Relaxed structures from a DFT study of AsH3 adsorbed on bare CoSi2(111), ending in a Si-Co-Si trilayer

They can include metastable forms and reference structures, such as a clean host or a free molecule. Learned potentials proposed many of the starting structures, and made any amorphous part.

A slab (AsCo27H3Si54), relaxed in r2SCAN+rVV10 with the first 27 atoms held:
85
Lattice="11.2586 0 0 -5.6293 9.7502 0 0 0 25" pbc="T T F"
Si 0 0 5
Si 3.753 0 5
Si 7.506 0 5
Si -1.876 3.25 5
Si 1.876 3.25 5
Si 5.629 3.25 5
Si -3.753 6.5 5
Si 0 6.5 5
Si 3.753 6.5 5
Co 0 2.167 5.766
Co 3.753 2.167 5.766
Co 7.506 2.167 5.766
Co -1.876 5.417 5.766
Co 1.876 5.417 5.766
Co 5.629 5.417 5.766
Co -3.753 8.667 5.766
Co 0 8.667 5.766
Co 3.753 8.667 5.766
Si 1.876 1.083 6.532
Si 5.629 1.083 6.532
Si 9.382 1.083 6.532
Si 0 4.333 6.532
Si 3.753 4.333 6.532
Si 7.506 4.333 6.532
Si -1.876 7.583 6.532
Si 1.876 7.583 6.532
Si 5.629 7.583 6.532
Si -0.003 2.17 8.042
Si 3.764 2.17 8.042
Si 7.509 2.164 8.032
Si -1.87 5.405 8.042
Si 1.881 5.413 8.039
Si 5.631 5.405 8.042
Si -3.749 8.664 8.044
Si 0.013 8.667 8.042
Si 3.748 8.667 8.042
Co 1.881 1.086 8.846
Co 5.645 1.087 8.834
Co 9.375 1.087 8.834
Co 7.51 4.318 8.834
Co -1.867 7.578 8.847
Co 5.629 7.578 8.846
Co 0.008 4.332 8.853
Co 3.755 4.332 8.854
Co 1.882 7.577 8.853
Si 3.766 0.003 9.587
Si 11.254 0.002 9.583
Si -1.871 3.248 9.638
Si 5.633 3.247 9.639
Si 1.881 3.256 9.647
Si 0.013 6.492 9.646
Si 3.75 6.493 9.647
Si 7.509 6.487 9.586
Si 1.881 9.746 9.638
Si 1.886 1.105 11.143
Si 5.655 1.088 11.124
Si 9.373 1.088 11.123
Si 0.01 4.328 11.149
Si 3.762 4.328 11.149
Si 7.514 4.308 11.124
Si -1.843 7.564 11.145
Si 1.886 7.577 11.149
Si 5.615 7.564 11.143
Co 3.773 0.003 11.862
Co 7.513 0.001 11.938
Co 11.253 0.003 11.857
Co 5.642 3.242 11.939
Co 9.384 3.242 11.937
Co 7.513 6.481 11.861
Co 1.884 3.245 11.958
Co 0.009 6.495 11.956
Co 3.761 6.495 11.958
Si -3.746 8.663 12.43
Si -0.005 2.159 12.567
Si 3.768 2.16 12.57
Si 7.511 2.163 12.606
Si -1.879 5.408 12.568
Si 1.882 5.413 12.607
Si 5.643 5.406 12.569
Si 0.006 8.673 12.568
Si 3.756 8.674 12.567
As -3.781 8.672 14.813
H 1.837 0.267 15.483
H -2.629 8.004 15.512
H 6.304 8.002 15.471

A slab (AsCo27H3Si54), relaxed in rev-vdW-DF2 with the first 27 atoms held:
85
Lattice="11.3464 0 0 -5.6732 9.8263 0 0 0 25.195" pbc="T T F"
Si 0 0 5.039
Si 3.782 0 5.039
Si 7.564 0 5.039
Si -1.891 3.275 5.039
Si 1.891 3.275 5.039
Si 5.673 3.275 5.039
Si -3.782 6.551 5.039
Si 0 6.551 5.039
Si 3.782 6.551 5.039
Co 0 2.184 5.811
Co 3.782 2.184 5.811
Co 7.565 2.184 5.811
Co -1.891 5.459 5.811
Co 1.891 5.459 5.811
Co 5.673 5.459 5.811
Co -3.782 8.735 5.811
Co 0 8.735 5.811
Co 3.782 8.735 5.811
Si 1.891 1.091 6.583
Si 5.673 1.091 6.583
Si 9.455 1.091 6.583
Si 0 4.367 6.583
Si 3.782 4.367 6.583
Si 7.564 4.367 6.583
Si -1.891 7.642 6.583
Si 1.891 7.642 6.583
Si 5.673 7.642 6.583
Si 0.003 2.205 8.11
Si 3.786 2.183 8.096
Si 7.565 2.183 8.096
Si -1.887 5.458 8.094
Si 1.893 5.458 8.093
Si 5.676 5.455 8.096
Si -3.76 8.721 8.11
Si 0.002 8.731 8.094
Si 3.765 8.721 8.11
Co 1.897 1.091 8.904
Co 5.676 1.088 8.905
Co 9.457 1.091 8.904
Co 0.004 4.396 8.95
Co 3.783 4.367 8.906
Co 7.569 4.367 8.905
Co 1.868 7.625 8.95
Co 5.677 7.638 8.904
Co -1.861 7.625 8.95
Si -1.888 3.274 9.719
Si 1.895 3.273 9.72
Si 5.677 3.273 9.703
Si -3.778 6.548 9.72
Si 3.786 6.548 9.72
Si -5.67 9.824 9.707
Si -1.887 9.824 9.72
Si 1.894 9.824 9.719
Si 0.004 6.549 9.814
Si 1.899 1.088 11.216
Si 5.68 1.112 11.205
Si 9.462 1.088 11.215
Si 3.809 4.351 11.206
Si 7.55 4.351 11.205
Si 5.68 7.638 11.216
Si 0.007 4.39 11.268
Si -1.862 7.626 11.269
Si 1.874 7.625 11.269
Co -1.881 3.266 12.032
Co 1.891 3.266 12.034
Co 5.678 3.272 12.025
Co -3.78 6.555 12.034
Co 3.79 6.555 12.033
Co -5.668 9.823 12.018
Co -1.894 9.822 12.034
Co 1.904 9.823 12.032
Co 0.005 6.548 12.328
Si 0.002 2.159 12.71
Si 3.79 2.185 12.725
Si 7.563 2.184 12.724
Si -1.988 5.398 12.685
Si 1.994 5.4 12.685
Si 5.675 5.452 12.725
Si -3.799 8.744 12.711
Si 3.804 8.744 12.71
Si 0.005 8.849 12.685
As 0.001 6.55 14.644
H 0.001 5.21 15.376
H -1.16 7.22 15.375
H 1.161 7.22 15.376

A slab (AsCo27H3Si54), relaxed in vdW-DF2 with the first 27 atoms held:
85
Lattice="11.6053 0 0 -5.8027 10.0505 0 0 0 25.77" pbc="T T F"
Si 0 0 5.154
Si 3.869 0 5.154
Si 7.737 0 5.154
Si -1.934 3.35 5.154
Si 1.934 3.35 5.154
Si 5.802 3.35 5.154
Si -3.869 6.7 5.154
Si 0 6.7 5.154
Si 3.869 6.7 5.154
Co 0 2.234 5.944
Co 3.869 2.234 5.944
Co 7.737 2.234 5.944
Co -1.934 5.584 5.944
Co 1.934 5.584 5.944
Co 5.802 5.584 5.944
Co -3.869 8.934 5.944
Co 0 8.934 5.944
Co 3.869 8.934 5.944
Si 1.934 1.116 6.733
Si 5.802 1.116 6.733
Si 9.671 1.116 6.733
Si 0 4.466 6.733
Si 3.869 4.466 6.733
Si 7.737 4.466 6.733
Si -1.934 7.817 6.733
Si 1.934 7.817 6.733
Si 5.802 7.817 6.733
Si 3.873 2.232 8.275
Si 7.74 2.232 8.274
Si 0.004 2.26 8.291
Si -1.931 5.581 8.271
Si 1.939 5.581 8.271
Si 5.806 5.581 8.275
Si -3.839 8.917 8.292
Si 0.004 8.932 8.271
Si 3.847 8.916 8.291
Co 1.938 1.113 9.109
Co 5.807 1.113 9.111
Co 9.676 1.114 9.109
Co 3.872 4.465 9.111
Co 7.742 4.465 9.111
Co 5.808 7.815 9.109
Co 0.005 4.5 9.167
Co -1.898 7.796 9.168
Co 1.908 7.796 9.167
Si 5.808 3.347 9.936
Si -5.798 10.048 9.948
Si 3.872 0 9.951
Si 7.742 0 9.95
Si -1.932 3.345 9.951
Si 1.941 3.344 9.951
Si -3.867 6.697 9.951
Si 3.877 6.697 9.951
Si 0.006 6.697 10.077
Si 1.945 1.112 11.48
Si 5.812 1.136 11.467
Si 9.68 1.111 11.479
Si 3.9 4.449 11.468
Si 7.724 4.449 11.467
Si 0.01 4.503 11.549
Si 1.908 7.791 11.549
Si 5.812 7.81 11.48
Si -1.889 7.791 11.55
Co -1.92 3.341 12.309
Co 1.935 3.341 12.31
Co 5.811 3.345 12.302
Co -3.862 6.704 12.31
Co 3.877 6.704 12.309
Co -5.795 10.046 12.306
Co -1.934 10.043 12.31
Co 1.95 10.043 12.309
Co 0.007 6.696 12.691
Si 0.003 2.202 13.023
Si 3.875 2.235 13.037
Si 7.738 2.233 13.037
Si -2.051 5.51 13.004
Si 2.059 5.512 13.004
Si 5.805 5.577 13.037
Si -3.89 8.946 13.025
Si 3.897 8.947 13.023
Si 0.006 9.072 13.005
As 0.003 6.698 15.108
H 0.002 5.365 15.859
H -1.152 7.365 15.857
H 1.157 7.365 15.859

A slab (AsCo27H3Si54), relaxed in RPBE with the first 27 atoms held:
85
Lattice="11.4353 0 0 -5.7177 9.9033 0 0 0 25.3925" pbc="T T F"
Si 0 0 5.079
Si 3.812 0 5.079
Si 7.624 0 5.079
Si -1.905 3.301 5.079
Si 1.905 3.301 5.079
Si 5.717 3.301 5.079
Si -3.812 6.602 5.079
Si 0 6.602 5.079
Si 3.812 6.602 5.079
Co 0 2.201 5.856
Co 3.812 2.201 5.856
Co 7.624 2.201 5.856
Co -1.906 5.502 5.856
Co 1.905 5.502 5.856
Co 5.717 5.502 5.856
Co -3.812 8.803 5.856
Co 0 8.803 5.856
Co 3.812 8.803 5.856
Si 1.905 1.1 6.635
Si 5.717 1.1 6.635
Si 9.529 1.1 6.635
Si 0 4.401 6.635
Si 3.812 4.401 6.635
Si 7.624 4.401 6.635
Si -1.906 7.702 6.635
Si 1.905 7.702 6.635
Si 5.717 7.702 6.635
Si 0.003 2.225 8.175
Si 3.817 2.201 8.159
Si 7.623 2.201 8.159
Si -1.903 5.501 8.155
Si 1.908 5.501 8.155
Si 5.72 5.497 8.159
Si -3.787 8.789 8.175
Si 0.002 8.8 8.155
Si 3.792 8.788 8.175
Co 1.913 1.1 8.971
Co 5.721 1.096 8.973
Co 9.529 1.1 8.971
Co 0.004 4.433 9.021
Co 3.813 4.401 8.973
Co 7.629 4.401 8.973
Co -1.873 7.683 9.021
Co 1.88 7.683 9.021
Co 5.721 7.697 8.971
Si -1.903 3.3 9.787
Si 1.911 3.3 9.788
Si 5.721 3.299 9.772
Si -3.807 6.599 9.788
Si 3.816 6.599 9.788
Si -5.714 9.901 9.767
Si -1.901 9.901 9.788
Si 1.908 9.902 9.787
Si 0.005 6.6 9.891
Si 1.916 1.098 11.3
Si 5.724 1.12 11.291
Si 9.534 1.098 11.3
Si 3.839 4.386 11.291
Si 7.61 4.386 11.291
Si 5.724 7.695 11.3
Si 0.007 4.428 11.358
Si -1.873 7.684 11.358
Si 1.886 7.684 11.358
Co -1.897 3.294 12.118
Co 1.906 3.294 12.12
Co 5.723 3.298 12.111
Co -3.808 6.605 12.12
Co 3.818 6.605 12.119
Co -5.713 9.9 12.093
Co -1.907 9.898 12.12
Co 1.917 9.899 12.118
Co 0.005 6.6 12.458
Si 0.003 2.175 12.77
Si 3.819 2.202 12.793
Si 7.622 2.201 12.792
Si -1.998 5.444 12.763
Si 2.004 5.445 12.763
Si 5.72 5.495 12.793
Si -3.83 8.813 12.771
Si 3.835 8.814 12.77
Si 0.005 8.912 12.763
As 0.001 6.601 14.798
H 0.001 5.267 15.541
H -1.154 7.268 15.539
H 1.156 7.268 15.541
